Relaxed structures from a DFT study of these cases:
- tetrakis(dimethylamido)hafnium adsorbed on a full inhibitor layer of 2,2,6,6-tetramethyl-3,5-heptanedione (enol) (bound by Hthd + NH2* → C11H19O2* + NH3; 1.7 per nm²) on amorphous Si3N4 with 4.3 NH2 and 4.3 NH per nm²
- the reaction N-H* + Hf(NMe2)4 → N-Hf(NMe2)3* + HNMe2 (Hf(NMe2)4 = tetrakis(dimethylamido)hafnium) at a full inhibitor layer of 2,2,6,6-tetramethyl-3,5-heptanedione (enol) (bound by Hthd + NH2* → C11H19O2* + NH3; 1.7 per nm²) on amorphous Si3N4 with 4.3 NH2 and 4.3 NH per nm²
- the reaction [C11H19O2]* + Hf(NMe2)4 → NMe2* + [C11H19O2]Hf(NMe2)3 (Hf(NMe2)4 = tetrakis(dimethylamido)hafnium) at a full inhibitor layer of 2,2,6,6-tetramethyl-3,5-heptanedione (enol) (bound by Hthd + NH2* → C11H19O2* + NH3; 1.7 per nm²) on amorphous Si3N4 with 4.3 NH2 and 4.3 NH per nm²
- tetrakis(dimethylamido)hafnium adsorbed on a full inhibitor layer of 2,2,6,6-tetramethyl-3,5-heptanedione (enol) (bound by Hthd + NH2* → C11H19O2* + NH3; 1.7 per nm²), less one molecule per cell, on amorphous Si3N4 with 4.3 NH2 and 4.3 NH per nm²
- the reaction N-H* + Hf(NMe2)4 → N-Hf(NMe2)3* + HNMe2 (Hf(NMe2)4 = tetrakis(dimethylamido)hafnium) at a full inhibitor layer of 2,2,6,6-tetramethyl-3,5-heptanedione (enol) (bound by Hthd + NH2* → C11H19O2* + NH3; 1.7 per nm²), less one molecule per cell, on amorphous Si3N4 with 4.3 NH2 and 4.3 NH per nm²
- the reaction [C11H19O2]* + Hf(NMe2)4 → NMe2* + [C11H19O2]Hf(NMe2)3 (Hf(NMe2)4 = tetrakis(dimethylamido)hafnium) at a full inhibitor layer of 2,2,6,6-tetramethyl-3,5-heptanedione (enol) (bound by Hthd + NH2* → C11H19O2* + NH3; 1.7 per nm²), less one molecule per cell, on amorphous Si3N4 with 4.3 NH2 and 4.3 NH per nm²

They can include metastable forms and reference structures, such as a clean host or a free molecule. Learned potentials proposed many of the starting structures, and made any amorphous part.

A slab (C19H69HfN49O2Si31), relaxed in r2SCAN+rVV10 with the first 39 atoms held:
171
Lattice="10.7284 0 0 0.5929 10.8538 0 0 0 30" pbc="T T F"
H 2.188 4.547 6
H 5.754 2.33 6.18
H 10.494 4.261 6.169
H 3.997 7.335 6.398
H 6.981 8.052 6.417
H 3.483 2.948 6.589
H 6.258 10.457 6.727
H 5.228 4.859 6.786
Si 1.007 4.577 6.898
H 1.956 8.568 7.009
H 10.335 1.802 7.178
N 3.734 6.919 7.282
Si 5.192 1.868 7.478
N 3.711 2.662 7.536
N 8.811 6.255 7.483
H 2.967 10.382 7.474
N 5.474 0.144 7.553
H 8.732 0.884 7.606
H 11.187 8.916 7.608
N 0.959 6.191 7.706
Si 7.428 7.49 7.714
N 8.138 0.096 7.828
Si 4.791 5.75 7.882
Si 2.231 7.385 7.867
N 10.335 8.554 8.019
N 1.193 3.546 8.275
Si 10.277 6.88 8.401
N 3.258 10.443 8.433
Si 10.619 2.415 8.501
N 6.178 6.616 8.522
Si 6.697 0.455 8.707
N 6.376 2.136 8.839
Si 2.889 3.427 8.774
Si 9.291 9.658 8.783
Si 8.696 4.95 8.914
N 7.897 8.588 8.904
N 9.094 3.269 8.985
N 3.942 4.813 9.137
N 2.371 7.853 9.543
Si 2.256 0.797 9.612
N 0.537 1.139 9.558
Si 3.473 9.261 9.639
Si 7.499 3.028 9.846
N 9.784 5.983 9.783
N 7.279 4.749 9.905
N 3.063 2.268 10.008
N 4.975 8.64 9.991
Si 6.623 8.932 10.006
Si 6.406 6.201 10.218
N 7.099 10.534 10.336
N 9.65 10.526 10.298
Si 3.927 5.069 10.831
N 3.4 10.564 10.812
Si 10.527 0.262 10.89
Si 2.012 7.06 11.113
N 4.998 6.27 11.227
N 6.928 7.644 11.156
N 2.315 5.328 11.308
Si 10.048 5.751 11.431
N 7.792 2.455 11.463
Si 8.432 10.294 11.482
Si 3.637 2.441 11.637
N 4.64 3.768 11.617
Si 4.797 7.946 11.631
N 0.969 9.673 11.598
N 10.514 4.108 11.745
N 0.42 7.032 11.746
N 3.087 8.013 12.138
N 4.714 1.247 12.241
N 10.473 1.351 12.265
Si 9.437 2.783 12.271
N 8.987 8.81 12.273
Si 4.331 10.699 12.276
Si 1.409 4.243 12.384
Si 10.652 8.549 12.387
Si 6.444 1.716 12.519
H 5.113 3.986 12.491
N 8.768 6.045 12.53
N 2.195 2.696 12.61
Si 7.915 7.502 12.556
N 5.224 9.287 12.702
Si 2.138 9.343 12.835
H 6.186 9.593 12.844
N 7.235 0.233 12.855
H 8.449 5.268 13.099
Si 1.245 1.374 13.226
N 2.901 10.825 13.327
H 7.741 0.152 13.737
N 6.279 2.796 13.822
N 9.104 3.232 13.91
N 0.85 8.78 13.854
N 1.194 4.856 13.991
H 0.795 5.786 14.043
H 3.701 5.777 13.981
N 7.036 7.467 14.016
H 7.116 3.269 14.149
H 6.301 8.119 14.239
H 9.903 3.751 14.275
H 5.434 5.773 14.261
H 8.985 2.417 14.514
H 5.651 2.537 14.567
H 1.991 4.808 14.612
H 0.949 8.109 14.6
C 4.476 5.47 14.696
O 0.777 1.658 14.799
H 4.46 4.382 14.766
H 7.511 7.147 14.847
H 3.432 1.971 14.903
O 8.872 0.618 15.203
H 2.886 7.556 15.34
H 4.565 8.095 15.395
H 7.656 9.641 15.465
H 3.905 10.399 15.726
H 9.673 8.162 15.793
C 3.184 2.291 15.915
H 2.658 3.246 15.854
C 3.827 7.455 15.901
C 0.996 1.027 15.953
N 4.237 6.07 15.996
C 9.409 0.035 16.145
H 6.914 4.597 16.399
H 4.111 2.453 16.473
H 7.004 2.834 16.502
C 7.726 9.908 16.519
H 6.684 0.043 16.642
C 0.048 0.26 16.554
C 2.34 1.256 16.652
C 3.708 10.787 16.726
C 9.764 8.492 16.832
H 3.668 7.884 16.896
C 9.176 9.901 16.995
C 6.96 3.755 17.104
H 10.821 8.456 17.107
H 7.14 9.187 17.098
H 4.069 0.097 17.236
H 1.535 5.817 17.213
H 3.149 10.038 17.288
H 9.224 7.786 17.469
H 0.945 10.645 17.478
H 7.917 3.831 17.646
Hf 4.635 5.417 17.876
N 5.821 3.766 18.003
C 2.087 1.774 18.078
H 1.515 2.703 18.058
C 1.501 5.589 18.281
H 5.761 1.679 18.355
H 0.776 4.774 18.431
C 9.222 10.328 18.47
H 8.332 0.52 18.582
H 3.045 1.981 18.559
H 1.549 1.048 18.688
N 2.814 5.234 18.767
H 1.096 6.47 18.806
C 5.832 2.636 18.898
H 10.211 10.205 18.912
N 5.584 6.871 18.97
H 5.393 8.984 19.05
H 8.523 9.717 19.047
H 7.448 5.903 19.075
H 7.538 7.672 19.121
H 3.873 8.078 19.162
C 6.948 6.801 19.447
C 4.929 8.068 19.449
H 6.759 2.597 19.492
H 4.992 2.684 19.595
C 2.794 4.871 20.167
H 2.207 3.957 20.345
H 3.81 4.687 20.537
H 6.996 6.782 20.547
H 4.967 8.138 20.547
H 2.363 5.668 20.793

A slab (C19H69HfN49O2Si31), relaxed in r2SCAN+rVV10 with the first 39 atoms held:
171
Lattice="10.7284 0 0 0.5929 10.8538 0 0 0 30" pbc="T T F"
H 2.188 4.547 6
H 5.754 2.33 6.18
H 10.494 4.261 6.169
H 3.997 7.335 6.398
H 6.981 8.052 6.417
H 3.483 2.948 6.589
H 6.258 10.457 6.727
H 5.228 4.859 6.786
Si 1.007 4.577 6.898
H 1.956 8.568 7.009
H 10.335 1.802 7.178
N 3.734 6.919 7.282
Si 5.192 1.868 7.478
N 3.711 2.662 7.536
N 8.811 6.255 7.483
H 2.967 10.382 7.474
N 5.474 0.144 7.553
H 8.732 0.884 7.606
H 11.187 8.916 7.608
N 0.959 6.191 7.706
Si 7.428 7.49 7.714
N 8.138 0.096 7.828
Si 4.791 5.75 7.882
Si 2.231 7.385 7.867
N 10.335 8.554 8.019
N 1.193 3.546 8.275
Si 10.277 6.88 8.401
N 3.258 10.443 8.433
Si 10.619 2.415 8.501
N 6.178 6.616 8.522
Si 6.697 0.455 8.707
N 6.376 2.136 8.839
Si 2.889 3.427 8.774
Si 9.291 9.658 8.783
Si 8.696 4.95 8.914
N 7.897 8.588 8.904
N 9.094 3.269 8.985
N 3.942 4.813 9.137
N 2.371 7.853 9.543
Si 2.25 0.795 9.612
N 0.53 1.134 9.562
Si 3.471 9.262 9.64
Si 7.499 3.029 9.845
N 9.788 5.979 9.784
N 7.278 4.748 9.903
N 3.065 2.263 9.999
N 4.973 8.644 9.989
Si 6.622 8.933 10.005
Si 6.405 6.201 10.217
N 7.099 10.532 10.339
N 9.648 10.508 10.31
Si 3.922 5.076 10.824
N 3.387 10.564 10.816
Si 10.524 0.254 10.9
Si 2.003 7.065 11.111
N 6.93 7.644 11.149
N 4.995 6.273 11.225
N 2.305 5.332 11.275
Si 10.045 5.752 11.436
N 7.795 2.456 11.461
Si 8.426 10.286 11.496
Si 3.642 2.439 11.624
N 4.629 3.776 11.613
Si 4.793 7.947 11.629
N 0.955 9.669 11.63
N 10.515 4.109 11.761
N 0.413 7.033 11.757
N 3.084 8.012 12.141
N 4.714 1.247 12.233
N 10.475 1.352 12.27
Si 9.438 2.779 12.271
N 8.97 8.804 12.317
Si 4.325 10.701 12.278
Si 1.423 4.243 12.358
Si 10.641 8.541 12.421
Si 6.44 1.723 12.518
H 5.109 3.991 12.485
N 8.756 6.033 12.525
N 2.199 2.69 12.585
Si 7.893 7.484 12.563
N 5.224 9.29 12.692
N 7.237 0.244 12.863
Si 2.136 9.338 12.853
H 6.185 9.591 12.851
H 8.431 5.25 13.081
Si 1.25 1.379 13.223
N 2.899 10.824 13.338
H 7.746 0.146 13.742
N 6.258 2.832 13.801
N 9.092 3.222 13.913
N 0.862 8.755 13.881
N 1.316 4.889 13.964
H 1.037 5.863 13.993
N 6.961 7.37 13.991
H 7.101 3.286 14.139
H 9.877 3.755 14.286
H 6.276 8.053 14.273
H 8.986 2.402 14.51
H 5.599 2.611 14.532
H 2.168 4.788 14.5
H 4.361 6.576 14.555
H 0.978 8.077 14.619
O 0.827 1.758 14.784
H 7.4 6.953 14.799
H 3.275 2.497 14.949
O 9.064 0.501 15.087
H 4.75 9.077 15.198
H 2.843 6.765 15.462
H 7.992 9.346 15.47
H 3.805 0.934 15.579
C 3.915 6.528 15.558
H 6.54 4.853 15.817
C 3.462 1.932 15.865
H 3.986 5.479 15.892
C 1.036 1.249 15.999
C 9.553 0.062 16.125
H 1.417 3.831 16.22
C 4.373 8.809 16.195
H 3.302 9.08 16.197
H 10.054 8.143 16.346
H 7.38 10.769 16.314
H 4.258 2.432 16.427
C 7.913 9.824 16.448
H 6.682 3.243 16.549
N 4.569 7.412 16.506
C 0.156 0.403 16.594
C 2.211 1.864 16.748
C 6.907 4.312 16.694
H 8.005 4.402 16.711
H 4.887 9.432 16.93
C 1.763 3.296 17.105
H 7.319 9.179 17.104
C 9.291 10.045 17.063
C 9.973 8.691 17.288
H 0.427 0.043 17.573
H 2.596 3.847 17.552
H 10.974 8.799 17.708
H 0.942 3.266 17.826
H 2.157 7.229 17.818
H 2.794 0.077 17.857
N 6.305 4.825 17.904
C 2.555 1.125 18.042
H 9.379 8.089 17.982
H 8.151 0.948 18.233
Hf 5.065 6.416 18.189
H 1.247 5.813 18.368
C 9.129 10.791 18.398
H 3.428 1.598 18.498
C 2.011 6.55 18.663
H 1.741 1.176 18.769
H 9.474 0.016 18.951
H 6.338 3.011 19.008
N 3.259 5.919 19.034
H 8.411 10.258 19.026
C 6.696 4.052 19.064
H 7.791 4.017 19.178
H 1.584 7.137 19.494
N 6 7.679 19.482
H 4.263 8.864 19.522
H 7.815 6.668 19.728
H 5.764 9.763 19.79
H 2.378 4.213 19.931
H 6.292 4.489 19.985
H 7.909 8.406 20.037
C 5.252 8.808 19.993
C 7.271 7.517 20.148
C 3.084 5.028 20.158
H 4.032 4.564 20.445
H 2.693 5.556 21.043
H 5.093 8.742 21.081
H 7.15 7.345 21.23

A slab (C11H45N45O2Si31), relaxed in r2SCAN+rVV10 with the first 39 atoms held:
134
Lattice="10.7284 0 0 0.5929 10.8538 0 0 0 27.5" pbc="T T F"
H 2.188 4.547 6
H 5.754 2.33 6.18
H 10.494 4.261 6.169
H 3.997 7.335 6.398
H 6.981 8.052 6.417
H 3.483 2.948 6.589
H 6.258 10.457 6.727
H 5.228 4.859 6.786
Si 1.007 4.577 6.898
H 1.956 8.568 7.009
H 10.335 1.802 7.178
N 3.734 6.919 7.282
Si 5.192 1.868 7.478
N 3.711 2.662 7.536
N 8.811 6.255 7.483
H 2.967 10.382 7.474
N 5.474 0.144 7.553
H 8.732 0.884 7.605
H 11.187 8.916 7.608
N 0.959 6.191 7.706
Si 7.428 7.49 7.714
N 8.138 0.096 7.828
Si 4.791 5.75 7.882
Si 2.231 7.385 7.867
N 10.335 8.554 8.019
N 1.193 3.546 8.275
Si 10.277 6.88 8.401
N 3.258 10.443 8.433
Si 10.619 2.415 8.501
N 6.178 6.616 8.522
Si 6.697 0.455 8.707
N 6.376 2.136 8.839
Si 2.889 3.427 8.774
Si 9.291 9.658 8.783
Si 8.696 4.95 8.914
N 7.897 8.588 8.904
N 9.094 3.269 8.985
N 3.942 4.813 9.137
N 2.371 7.853 9.543
Si 2.252 0.796 9.612
N 0.531 1.136 9.56
Si 3.472 9.261 9.64
Si 7.499 3.03 9.848
N 9.788 5.978 9.785
N 7.278 4.749 9.903
N 3.064 2.265 10.003
N 4.974 8.642 9.991
Si 6.622 8.932 10.005
Si 6.405 6.202 10.216
N 7.096 10.533 10.339
N 9.644 10.513 10.308
Si 3.923 5.076 10.825
N 3.394 10.564 10.814
Si 10.522 0.257 10.896
Si 2.004 7.064 11.11
N 6.933 7.643 11.147
N 4.996 6.273 11.224
N 2.305 5.332 11.279
Si 10.046 5.754 11.439
N 7.793 2.464 11.469
Si 8.423 10.291 11.495
Si 3.64 2.44 11.63
N 4.629 3.776 11.617
Si 4.792 7.946 11.631
N 0.955 9.671 11.616
N 10.518 4.116 11.775
N 0.413 7.036 11.754
N 3.083 8.011 12.137
N 4.716 1.25 12.239
N 10.474 1.353 12.268
Si 9.44 2.783 12.278
N 8.968 8.809 12.316
Si 4.33 10.701 12.278
Si 1.428 4.248 12.373
Si 10.64 8.546 12.413
Si 6.44 1.732 12.53
H 5.103 3.998 12.491
N 8.762 6.042 12.535
N 2.198 2.692 12.596
Si 7.891 7.489 12.564
N 5.222 9.288 12.698
Si 2.136 9.34 12.839
N 7.236 0.25 12.864
H 6.182 9.588 12.859
H 8.43 5.254 13.081
Si 1.249 1.375 13.223
N 2.898 10.823 13.326
H 7.751 0.155 13.739
N 6.26 2.829 13.825
N 9.1 3.219 13.921
N 0.863 8.763 13.868
N 1.333 4.894 13.981
H 1.036 5.862 14.013
N 6.95 7.384 13.984
H 7.095 3.291 14.168
H 6.221 8.031 14.239
H 9.884 3.75 14.295
H 8.989 2.4 14.518
H 5.596 2.602 14.549
H 2.194 4.809 14.509
H 0.981 8.091 14.61
O 0.826 1.713 14.797
H 7.349 6.921 14.786
H 3.324 2.347 14.951
O 9.028 0.509 15.106
H 7.785 9.545 15.408
H 3.816 0.73 15.463
C 3.508 1.713 15.82
H 9.74 8.061 15.802
C 1.054 1.104 15.965
C 10.136 10.817 16.077
H 1.574 3.656 16.337
H 4.327 2.148 16.401
C 7.848 9.874 16.445
H 6.826 0.023 16.504
C 0.169 0.237 16.522
C 2.271 1.623 16.721
C 9.858 8.435 16.821
C 9.292 9.857 16.942
H 10.918 8.397 17.084
H 7.24 9.203 17.058
C 1.885 3.044 17.184
H 9.318 7.767 17.498
H 1.061 10.639 17.454
H 2.742 3.517 17.669
H 3.443 10.601 17.671
C 2.62 0.779 17.946
H 1.061 3.004 17.899
H 3.503 1.202 18.429
C 9.322 10.306 18.411
H 8.409 0.493 18.51
H 1.817 0.774 18.684
H 10.312 10.209 18.858
H 8.635 9.686 18.992

A slab (C11H45N45O2Si31), relaxed in r2SCAN+rVV10 with the first 39 atoms held:
134
Lattice="10.7284 0 0 0.5929 10.8538 0 0 0 27.5" pbc="T T F"
H 2.188 4.547 6
H 5.754 2.33 6.18
H 10.494 4.261 6.169
H 3.997 7.335 6.398
H 6.981 8.052 6.417
H 3.483 2.948 6.589
H 6.258 10.457 6.727
H 5.228 4.859 6.786
Si 1.007 4.577 6.898
H 1.956 8.568 7.009
H 10.335 1.802 7.178
N 3.734 6.919 7.282
Si 5.192 1.868 7.478
N 3.711 2.662 7.536
N 8.811 6.255 7.483
H 2.967 10.382 7.474
N 5.474 0.144 7.553
H 8.732 0.884 7.605
H 11.187 8.916 7.608
N 0.959 6.191 7.706
Si 7.428 7.49 7.714
N 8.138 0.096 7.828
Si 4.791 5.75 7.882
Si 2.231 7.385 7.867
N 10.335 8.554 8.019
N 1.193 3.546 8.275
Si 10.277 6.88 8.401
N 3.258 10.443 8.433
Si 10.619 2.415 8.501
N 6.178 6.616 8.522
Si 6.697 0.455 8.707
N 6.376 2.136 8.839
Si 2.889 3.427 8.774
Si 9.291 9.658 8.783
Si 8.696 4.95 8.914
N 7.897 8.588 8.904
N 9.094 3.269 8.985
N 3.942 4.813 9.137
N 2.371 7.853 9.543
Si 2.252 0.796 9.612
N 0.532 1.136 9.559
Si 3.472 9.261 9.639
Si 7.499 3.03 9.848
N 9.788 5.978 9.785
N 7.278 4.749 9.903
N 3.063 2.265 10.004
N 4.974 8.642 9.99
Si 6.622 8.933 10.005
Si 6.405 6.202 10.217
N 7.096 10.533 10.338
N 9.644 10.516 10.307
Si 3.924 5.075 10.826
N 3.393 10.564 10.814
Si 10.521 0.259 10.895
Si 2.006 7.064 11.109
N 6.931 7.644 11.15
N 4.997 6.272 11.224
N 2.307 5.331 11.281
Si 10.045 5.755 11.438
N 7.793 2.466 11.469
Si 8.422 10.292 11.493
Si 3.639 2.44 11.63
N 4.63 3.775 11.618
Si 4.793 7.946 11.631
N 0.956 9.673 11.614
N 10.518 4.117 11.776
N 0.414 7.037 11.751
N 3.084 8.011 12.136
N 4.715 1.25 12.239
N 10.474 1.354 12.266
Si 9.439 2.784 12.277
N 8.97 8.811 12.312
Si 4.33 10.701 12.277
Si 1.427 4.248 12.374
Si 10.642 8.547 12.408
Si 6.439 1.732 12.529
H 5.1 3.996 12.493
N 8.761 6.044 12.533
N 2.198 2.692 12.598
Si 7.892 7.492 12.565
N 5.222 9.288 12.699
Si 2.137 9.34 12.836
N 7.234 0.249 12.861
H 6.182 9.589 12.857
H 8.432 5.259 13.085
Si 1.248 1.373 13.221
N 2.897 10.822 13.327
H 7.755 0.159 13.733
N 6.261 2.829 13.824
N 9.099 3.218 13.921
N 0.866 8.76 13.864
N 1.329 4.887 13.986
H 1.008 5.847 14.026
N 6.961 7.396 13.993
H 7.098 3.293 14.162
H 6.226 8.039 14.24
H 9.886 3.744 14.298
H 8.982 2.4 14.516
H 2.193 4.819 14.509
H 5.605 2.597 14.553
H 0.99 8.07 14.589
O 0.82 1.705 14.797
H 7.383 6.971 14.804
H 3.313 2.329 14.943
O 9.03 0.488 15.083
H 3.82 0.712 15.443
H 7.689 9.685 15.439
H 9.633 8.126 15.657
C 3.505 1.691 15.807
C 1.048 1.085 15.958
C 10.125 10.806 16.067
H 4.322 2.13 16.388
H 1.592 3.63 16.374
C 0.156 0.226 16.518
C 7.809 9.956 16.488
H 6.838 0.119 16.617
C 2.274 1.584 16.714
C 9.764 8.414 16.702
C 9.269 9.85 16.925
H 10.82 8.307 16.961
H 7.196 9.279 17.089
C 1.897 2.996 17.208
H 9.189 7.726 17.328
H 1.042 10.633 17.453
H 3.411 10.53 17.612
H 2.757 3.452 17.705
C 2.628 0.708 17.916
H 1.071 2.946 17.922
H 3.537 1.094 18.383
C 9.375 10.207 18.415
H 8.564 0.409 18.587
H 1.844 0.713 18.674
H 10.362 9.991 18.826
H 8.65 9.616 18.979

A slab (C11H45N45O2Si31), relaxed in r2SCAN+rVV10 with the first 39 atoms held:
134
Lattice="10.7284 0 0 0.5929 10.8538 0 0 0 27.5" pbc="T T F"
H 2.188 4.547 6
H 5.754 2.33 6.18
H 10.494 4.261 6.169
H 3.997 7.335 6.398
H 6.981 8.052 6.417
H 3.483 2.948 6.589
H 6.258 10.457 6.727
H 5.228 4.859 6.786
Si 1.007 4.577 6.898
H 1.956 8.568 7.009
H 10.335 1.802 7.178
N 3.734 6.919 7.282
Si 5.192 1.868 7.478
N 3.711 2.662 7.536
N 8.811 6.255 7.483
H 2.967 10.382 7.474
N 5.474 0.144 7.553
H 8.732 0.884 7.605
H 11.187 8.916 7.608
N 0.959 6.191 7.706
Si 7.428 7.49 7.714
N 8.138 0.096 7.828
Si 4.791 5.75 7.882
Si 2.231 7.385 7.867
N 10.335 8.554 8.019
N 1.193 3.546 8.275
Si 10.277 6.88 8.401
N 3.258 10.443 8.433
Si 10.619 2.415 8.501
N 6.178 6.616 8.522
Si 6.697 0.455 8.707
N 6.376 2.136 8.839
Si 2.889 3.427 8.774
Si 9.291 9.658 8.783
Si 8.696 4.95 8.914
N 7.897 8.588 8.904
N 9.094 3.269 8.985
N 3.942 4.813 9.137
N 2.371 7.853 9.543
Si 2.252 0.796 9.612
N 0.531 1.134 9.56
Si 3.473 9.261 9.639
Si 7.5 3.029 9.847
N 9.788 5.979 9.784
N 7.278 4.748 9.902
N 3.065 2.264 10.003
N 4.974 8.643 9.992
Si 6.622 8.932 10.006
Si 6.405 6.201 10.215
N 7.096 10.533 10.341
N 9.645 10.511 10.31
Si 3.923 5.075 10.826
N 3.392 10.564 10.813
Si 10.522 0.257 10.898
Si 2.004 7.065 11.112
N 6.935 7.64 11.143
N 4.996 6.273 11.222
N 2.308 5.332 11.286
Si 10.047 5.755 11.436
N 7.797 2.462 11.466
Si 8.423 10.289 11.497
Si 3.642 2.441 11.629
N 4.634 3.775 11.615
Si 4.793 7.944 11.632
N 0.956 9.671 11.621
N 10.52 4.114 11.766
N 0.413 7.038 11.753
N 3.085 8.011 12.139
N 4.719 1.25 12.241
N 10.478 1.354 12.27
Si 9.443 2.785 12.276
N 8.965 8.806 12.319
Si 4.335 10.699 12.272
Si 1.425 4.247 12.374
Si 10.639 8.546 12.417
Si 6.445 1.734 12.531
H 5.104 3.998 12.489
N 8.762 6.038 12.531
N 2.201 2.694 12.595
Si 7.888 7.483 12.561
N 5.225 9.287 12.696
Si 2.136 9.338 12.843
N 7.243 0.252 12.868
H 6.186 9.585 12.86
H 8.437 5.251 13.084
Si 1.257 1.375 13.216
N 2.905 10.821 13.326
H 7.758 0.163 13.744
N 6.269 2.837 13.82
N 9.105 3.229 13.916
N 0.862 8.767 13.875
N 1.295 4.879 13.985
H 0.925 5.822 14.028
N 6.929 7.36 13.97
H 7.105 3.303 14.156
H 6.222 8.028 14.233
H 9.895 3.752 14.291
H 8.981 2.414 14.517
H 5.603 2.626 14.547
H 2.15 4.849 14.527
H 0.975 8.086 14.611
O 0.823 1.675 14.799
H 3.598 1.666 14.807
H 7.351 6.928 14.777
O 8.966 0.606 15.192
H 8.246 9.25 15.42
H 2.92 3.1 15.584
C 3.365 2.122 15.768
H 3.805 10.23 15.778
C 1.058 1.081 15.963
C 9.453 0.175 16.239
H 9.548 8.32 16.166
H 4.298 2.262 16.321
C 8.692 8.969 16.374
H 6.816 0.525 16.5
C 0.088 0.406 16.642
C 2.443 1.236 16.601
C 3.687 10.704 16.754
H 7.957 8.398 16.95
C 9.117 10.213 17.163
H 4.673 10.817 17.21
C 7.289 0.228 17.438
H 3.087 10.049 17.389
H 0.388 0.004 17.596
H 1.802 2.862 17.908
H 7.559 1.132 17.99
C 2.285 1.885 17.988
H 7.16 10.521 18.036
H 10.602 9.129 18.34
H 3.272 2.025 18.435
C 9.743 9.787 18.489
H 1.693 1.268 18.665
H 9.005 9.233 19.076
H 10.061 10.646 19.085

A slab (C19H69HfN49O2Si31), relaxed in r2SCAN+rVV10 with the first 39 atoms held:
171
Lattice="10.7284 0 0 0.5929 10.8538 0 0 0 30" pbc="T T F"
H 2.188 4.547 6
H 5.754 2.33 6.18
H 10.494 4.261 6.169
H 3.997 7.335 6.398
H 6.981 8.052 6.417
H 3.483 2.948 6.589
H 6.258 10.457 6.727
H 5.228 4.859 6.786
Si 1.007 4.577 6.898
H 1.956 8.568 7.009
H 10.335 1.802 7.178
N 3.734 6.919 7.282
Si 5.192 1.868 7.478
N 3.711 2.662 7.536
N 8.811 6.255 7.483
H 2.967 10.382 7.474
N 5.474 0.144 7.553
H 8.732 0.884 7.606
H 11.187 8.916 7.608
N 0.959 6.191 7.706
Si 7.428 7.49 7.714
N 8.138 0.096 7.828
Si 4.791 5.75 7.882
Si 2.231 7.385 7.867
N 10.335 8.554 8.019
N 1.193 3.546 8.275
Si 10.277 6.88 8.401
N 3.258 10.443 8.433
Si 10.619 2.415 8.501
N 6.178 6.616 8.522
Si 6.697 0.455 8.707
N 6.376 2.136 8.839
Si 2.889 3.427 8.774
Si 9.291 9.658 8.783
Si 8.696 4.95 8.914
N 7.897 8.588 8.904
N 9.094 3.269 8.985
N 3.942 4.813 9.137
N 2.371 7.853 9.543
N 0.539 1.133 9.541
Si 2.259 0.797 9.61
Si 3.479 9.257 9.633
Si 7.497 3.028 9.837
N 9.791 5.979 9.782
N 7.28 4.749 9.903
N 3.049 2.273 10.018
N 4.983 8.639 9.98
Si 6.628 8.938 10.005
Si 6.41 6.201 10.214
N 7.102 10.537 10.341
N 9.648 10.53 10.296
Si 3.924 5.07 10.837
N 3.417 10.562 10.803
Si 10.537 0.255 10.871
Si 2.021 7.062 11.128
N 5.004 6.27 11.221
N 6.927 7.65 11.157
N 7.8 2.445 11.442
N 2.336 5.338 11.39
Si 10.066 5.743 11.429
N 0.987 9.662 11.549
Si 8.439 10.303 11.488
Si 3.633 2.453 11.645
N 4.658 3.762 11.587
Si 4.822 7.95 11.621
N 10.542 4.107 11.758
N 0.424 7.036 11.755
N 3.11 8.018 12.142
N 4.726 1.261 12.241
N 10.5 1.343 12.244
Si 9.457 2.771 12.228
N 8.997 8.817 12.281
Si 4.355 10.709 12.259
H 5.157 3.972 12.447
Si 10.67 8.564 12.39
Si 6.455 1.734 12.516
Si 1.412 4.267 12.509
N 8.769 6.037 12.515
Si 7.927 7.504 12.551
N 2.215 2.713 12.658
N 5.245 9.298 12.688
Si 2.153 9.37 12.794
H 6.206 9.602 12.835
N 7.252 0.253 12.865
H 8.421 5.242 13.042
Si 1.256 1.375 13.228
N 2.921 10.841 13.297
H 7.744 0.153 13.75
N 6.272 2.846 13.801
H 5.032 5.866 13.771
N 0.893 8.825 13.827
N 9.086 3.19 13.854
H 0.473 5.633 13.955
N 7.035 7.45 14.007
H 3.907 4.536 14.132
N 1.141 4.865 14.117
H 7.112 3.297 14.151
H 9.909 3.645 14.246
H 2.883 6.683 14.17
H 6.415 8.186 14.3
H 8.912 2.371 14.439
H 5.602 2.622 14.521
C 4.393 5.424 14.536
H 0.983 8.198 14.627
O 0.718 1.609 14.788
H 3.456 1.696 14.771
H 7.465 6.998 14.799
H 9.724 6.677 14.914
H 4.499 8.159 14.939
N 3.365 6.36 15.011
O 8.784 0.72 15.338
H 5.033 5.131 15.367
H 9.683 8.359 15.428
H 2.858 3.131 15.592
H 3.35 10.258 15.57
H 9.314 4.771 15.734
C 3.945 7.542 15.653
C 3.269 2.129 15.752
C 9.893 7.338 15.77
C 0.907 1.268 16.057
H 3.143 8.143 16.071
Hf 1.477 5.406 16.181
H 7.538 10.143 16.183
H 4.225 2.227 16.272
N 0.527 7.228 16.262
C 9.205 0.679 16.498
H 9.156 7.081 16.546
H 4.608 7.233 16.463
C 2.343 1.266 16.604
H 9.081 3.249 16.581
C 3.448 10.673 16.569
H 6.835 1.84 16.677
C 9.397 4.293 16.708
C 10.588 0.895 16.857
H 0.595 9.233 16.888
H 4.506 10.656 16.851
H 4.537 4.273 17.044
H 8.532 9.113 17.224
C 7.929 10.019 17.194
N 10.735 4.379 17.253
C 0.738 8.221 17.293
H 2.893 10.059 17.278
H 8.659 4.772 17.374
C 8.159 0.39 17.613
C 7.209 1.6 17.675
N 2.841 5.303 17.74
H 1.746 8.163 17.704
H 0.114 0.716 17.889
C 4.193 4.831 17.912
H 7.091 9.89 17.883
C 2.44 1.769 18.048
H 7.702 2.482 18.086
H 2.211 2.831 18.103
H 4.905 5.654 18.091
H 10.759 8.095 18.131
H 6.358 1.358 18.319
H 3.468 1.622 18.388
C 10.674 3.907 18.616
H 1.791 1.227 18.736
H 10.307 2.87 18.663
H 4.272 4.158 18.781
H 1.354 6.223 18.932
C 8.749 0.149 19.001
C 2.404 5.928 18.977
H 10.028 10.153 19.008
H 0.915 3.934 19.104
H 9.974 4.515 19.215
H 2.998 6.829 19.205
H 9.277 1.026 19.38
H 8.535 10.78 19.703
H 2.517 5.248 19.836
